Relaxed surfaces of TeZrF8Cs6 (Fm-3m)

Miller indices refer to the conventional cell with roughly a = 11.9 Å. A slab's termination, or an adsorbate's site, needn't be the most stable one. Unless it was free, the lattice is the bulk crystal's, which may come from another functional.

A (110) slab (18 Cs, 24 F, 3 Te and 3 Zr atoms), relaxed in r2SCAN+rVV10 with the first 20 atoms held:
48
Lattice="8.4107 0 0 0 11.8945 0 0 0 28.996" pbc="T T F"
Cs 2.103 2.974 12.395
Cs 6.308 2.974 12.395
Cs 2.103 8.921 12.395
Cs 6.308 8.921 12.395
F 2.787 0 13.079
F 5.624 0 13.079
Cs 0 0 14.498
Zr 4.205 0 14.498
F 4.205 2.006 14.498
F 0 2.974 14.498
Cs 0 5.947 14.498
Te 4.205 5.947 14.498
F 0 8.921 14.498
F 4.205 9.888 14.498
F 2.787 0 15.917
F 5.624 0 15.917
Cs 2.103 2.974 16.601
Cs 6.308 2.974 16.601
Cs 2.103 8.921 16.601
Cs 6.308 8.921 16.601
Cs 1.626 2.646 8.456
Cs 6.785 9.249 8.456
F 1.456 5.669 8.829
F 6.955 6.226 8.829
F 3.864 2.92 10.209
Zr 0 5.947 10.183
F 4.546 8.974 10.209
Cs 4.205 0 10.329
F 8.266 3.948 10.312
F 0.144 7.946 10.312
Te 0 0 10.439
Cs 4.205 5.947 10.427
F 1.397 5.909 11.644
F 7.014 5.986 11.644
F 7.014 5.909 17.351
F 1.397 5.986 17.351
Te 0 0 18.557
Cs 4.205 5.947 18.569
Cs 4.205 0 18.667
F 0.144 3.948 18.684
F 8.266 7.946 18.684
F 4.546 2.92 18.787
Zr 0 5.947 18.813
F 3.864 8.974 18.787
F 6.955 5.669 20.167
F 1.456 6.226 20.167
Cs 6.785 2.646 20.54
Cs 1.626 9.249 20.54

A (111) slab (24 Cs, 32 F, 4 Te and 4 Zr atoms), relaxed in r2SCAN+rVV10 with the first 24 atoms held:
64
Lattice="8.4107 0 0 0 14.5677 0 0 0 30.1145" pbc="T T F"
Te 0 0 13.34
Cs 4.205 0 13.34
Cs 2.103 3.642 13.34
Cs 6.308 3.642 13.34
Cs 0 7.284 13.34
Te 4.205 7.284 13.34
Cs 2.103 10.926 13.34
Cs 6.308 10.926 13.34
F 0 4.856 15.057
F 4.205 12.14 15.057
F 2.787 1.609 15.616
F 5.624 1.609 15.616
F 4.205 4.066 15.616
F 1.419 8.893 15.616
F 6.992 8.893 15.616
F 0 11.35 15.616
Cs 0 2.428 16.774
Zr 4.205 2.428 16.774
Cs 2.103 6.07 16.774
Cs 6.308 6.07 16.774
Zr 0 9.712 16.774
Cs 4.205 9.712 16.774
Cs 2.103 13.354 16.774
Cs 6.308 13.354 16.774
F 4.205 7.317 8.72
F 0 6.513 8.8
F 2.653 11.427 8.806
F 5.757 11.427 8.806
F 1.483 3.841 8.859
F 6.927 3.841 8.859
F 4.205 13.992 8.888
Zr 0 4.803 9.802
Zr 4.205 12.194 9.791
Cs 4.205 4.944 9.939
Cs 2.143 8.454 9.962
Cs 6.268 8.454 9.962
Cs 2.053 1.202 10.151
Cs 6.358 1.202 10.151
Cs 0 12.169 10.159
F 4.205 10.592 11.015
F 0 3.207 11.099
F 1.38 5.589 11.061
F 7.03 5.589 11.061
F 2.825 12.99 11.073
F 5.586 12.99 11.073
F 4.205 2.336 11.607
F 0 9.814 11.669
F 0 8.071 17.935
F 1.421 10.532 17.929
F 6.989 10.532 17.929
F 4.205 0.814 17.959
F 2.814 3.235 17.975
F 5.597 3.235 17.975
F 0 0.08 18.59
F 4.205 7.176 18.551
Te 4.205 12.327 19.991
Te 0 4.602 20.07
Cs 2.092 1.158 20.169
Cs 6.318 1.158 20.169
Cs 4.205 4.899 20.167
Cs 2.148 8.568 20.308
Cs 6.263 8.568 20.308
Cs 0 12.148 20.345
F 0 9.696 21.342

A (210) slab (24 Cs, 32 F, 4 Te and 4 Zr atoms), relaxed in r2SCAN+rVV10 with the first 30 atoms held:
64
Lattice="11.8945 0 0 -5.9472 13.2984 0 0 0 28.8131" pbc="T T F"
Cs 0 1.33 12.18
F 2.974 1.33 12.18
Cs 5.947 1.33 12.18
F 8.921 1.33 12.18
Cs -2.974 7.979 12.18
Cs 2.974 7.979 12.18
F 0 4.422 12.644
F 5.947 8.844 12.612
Cs 2.974 3.99 13.509
Cs 8.921 3.99 13.509
F -3.941 10.639 13.509
Te 0 10.639 13.509
F 3.941 10.639 13.509
Zr 5.947 10.639 13.509
F 5.947 3.557 14.375
F 5.947 12.433 14.407
Cs 2.974 0 14.839
Cs 8.921 0 14.839
F -2.974 6.649 14.839
Cs 0 6.649 14.839
F 2.974 6.649 14.839
Cs 5.947 6.649 14.839
F 5.947 0.865 15.272
F 5.947 9.742 15.304
Te 0 2.66 16.169
F 3.941 2.66 16.169
Zr 5.947 2.66 16.169
F 7.953 2.66 16.169
Cs -2.974 9.309 16.169
Cs 2.974 9.309 16.169
Te 0.02 0.04 8.638
Cs 8.528 6.572 8.575
F -0.301 6.4 9.144
Cs 5.676 9.616 9.183
Cs 2.803 2.778 9.41
Cs 9.206 2.516 9.45
F -3.067 9.152 9.609
Cs 0.043 9.323 9.75
F 2.86 9.493 9.81
F -0.003 3.591 9.936
Cs -3.128 11.903 10.745
Te 6.023 4.959 10.819
Zr -0.016 5.365 10.845
F -2.035 5.26 10.933
F 1.975 5.349 10.858
Cs 3.025 12.011 10.924
F 5.938 11.495 11.714
F -0.024 7.131 11.814
F 5.91 4.513 16.99
F -0.03 8.867 16.972
F 2.99 11.844 17.209
Cs 2.639 5.206 17.426
Cs 0.099 11.853 17.421
F -3.215 12.115 17.394
Cs 5.687 12.412 17.489
Cs 9.32 4.915 17.636
F -0.001 6.224 17.753
F 5.751 1.714 17.935
Cs 2.844 1.296 18.577
F -2.049 7.814 18.556
F 1.969 7.882 18.601
Zr -0.048 7.969 18.844
F -0.099 9.816 19.558
F -0.045 6.965 20.515

A (100) slab (12 Cs, 16 F, 2 Te and 2 Zr atoms), relaxed in r2SCAN+rVV10 with the first 8 atoms held:
32
Lattice="8.4107 0 0 0 8.4107 0 0 0 28.2745" pbc="T T F"
F 4.205 4.205 13.17
F 4.205 0 14.137
Cs 2.103 2.103 14.137
Cs 6.308 2.103 14.137
F 0 4.205 14.137
Cs 2.103 6.308 14.137
Cs 6.308 6.308 14.137
F 0 0 15.105
F 0 4.205 8.359
Cs 6.805 2.105 8.489
Cs 1.606 6.305 8.489
F 4.205 4.205 9.131
F 5.626 2.77 11.134
Zr 4.205 4.205 11.126
F 2.784 5.641 11.134
Te 0 0 11.203
Cs 4.205 0 11.246
Cs 0 4.205 11.237
F 2.81 2.783 11.283
F 5.601 5.628 11.283
Cs 4.205 0 17.037
F 7.015 1.423 16.992
Cs 0 4.205 17.029
F 1.395 6.988 16.992
Zr 0 0 17.148
F 1.421 1.435 17.14
Te 4.205 4.205 17.072
F 6.99 6.975 17.14
F 0 0 19.143
Cs 2.599 2.1 19.785
Cs 5.811 6.311 19.785
F 4.205 0 19.915

A (110) slab (30 Cs, 40 F, 5 Te and 5 Zr atoms), relaxed in r2SCAN+rVV10 with the first 24 atoms held:
80
Lattice="8.4107 0 0 0 11.8945 0 0 0 37.4066" pbc="T T F"
F 2.787 0 15.917
F 5.624 0 15.917
Cs 2.103 2.974 16.601
Cs 6.308 2.974 16.601
Cs 2.103 8.921 16.601
Cs 6.308 8.921 16.601
F 1.419 5.947 17.285
F 6.992 5.947 17.285
Te 0 0 18.703
Cs 4.205 0 18.703
F 4.205 2.974 18.703
F 0 3.941 18.703
Zr 0 5.947 18.703
Cs 4.205 5.947 18.703
F 0 7.953 18.703
F 4.205 8.921 18.703
F 1.419 5.947 20.122
F 6.992 5.947 20.122
Cs 2.103 2.974 20.806
Cs 6.308 2.974 20.806
Cs 2.103 8.921 20.806
Cs 6.308 8.921 20.806
F 2.787 0 21.49
F 5.624 0 21.49
Cs 1.678 2.626 8.505
Cs 6.732 9.268 8.505
F 1.466 5.67 8.796
F 6.944 6.224 8.796
Zr 0 5.947 10.137
F 3.856 2.925 10.316
F 8.273 3.95 10.272
F 0.137 7.945 10.272
F 4.555 8.969 10.316
Te 0 0 10.442
Cs 4.205 0 10.366
Cs 4.205 5.947 10.443
F 1.391 5.923 11.608
F 7.02 5.971 11.608
Cs 6.271 2.961 12.257
Cs 2.14 8.933 12.257
Cs 2.06 3.062 12.533
Cs 6.35 8.833 12.533
F 2.794 0.012 13.072
F 5.617 11.882 13.072
Cs 0 5.947 14.443
Cs 0 0 14.519
Zr 4.205 0 14.499
F 4.209 2.006 14.503
F 8.341 2.979 14.516
Te 4.205 5.947 14.478
F 0.069 8.916 14.516
F 4.202 9.888 14.503
Cs 0 0 22.887
Zr 4.205 0 22.908
F 4.202 2.006 22.903
F 0.069 2.979 22.891
Te 4.205 5.947 22.928
F 8.341 8.916 22.891
F 4.209 9.888 22.903
Cs 0 5.947 22.964
F 5.617 0.012 24.335
F 2.794 11.882 24.335
Cs 6.35 3.062 24.874
Cs 2.06 8.833 24.874
Cs 2.14 2.961 25.15
Cs 6.271 8.933 25.15
F 7.02 5.923 25.799
F 1.391 5.971 25.799
Te 0 0 26.965
Cs 4.205 0 27.04
Cs 4.205 5.947 26.964
F 4.555 2.925 27.091
F 0.137 3.95 27.134
F 8.273 7.945 27.134
F 3.856 8.969 27.091
Zr 0 5.947 27.27
F 6.944 5.67 28.611
F 1.466 6.224 28.611
Cs 6.732 2.626 28.902
Cs 1.678 9.268 28.902
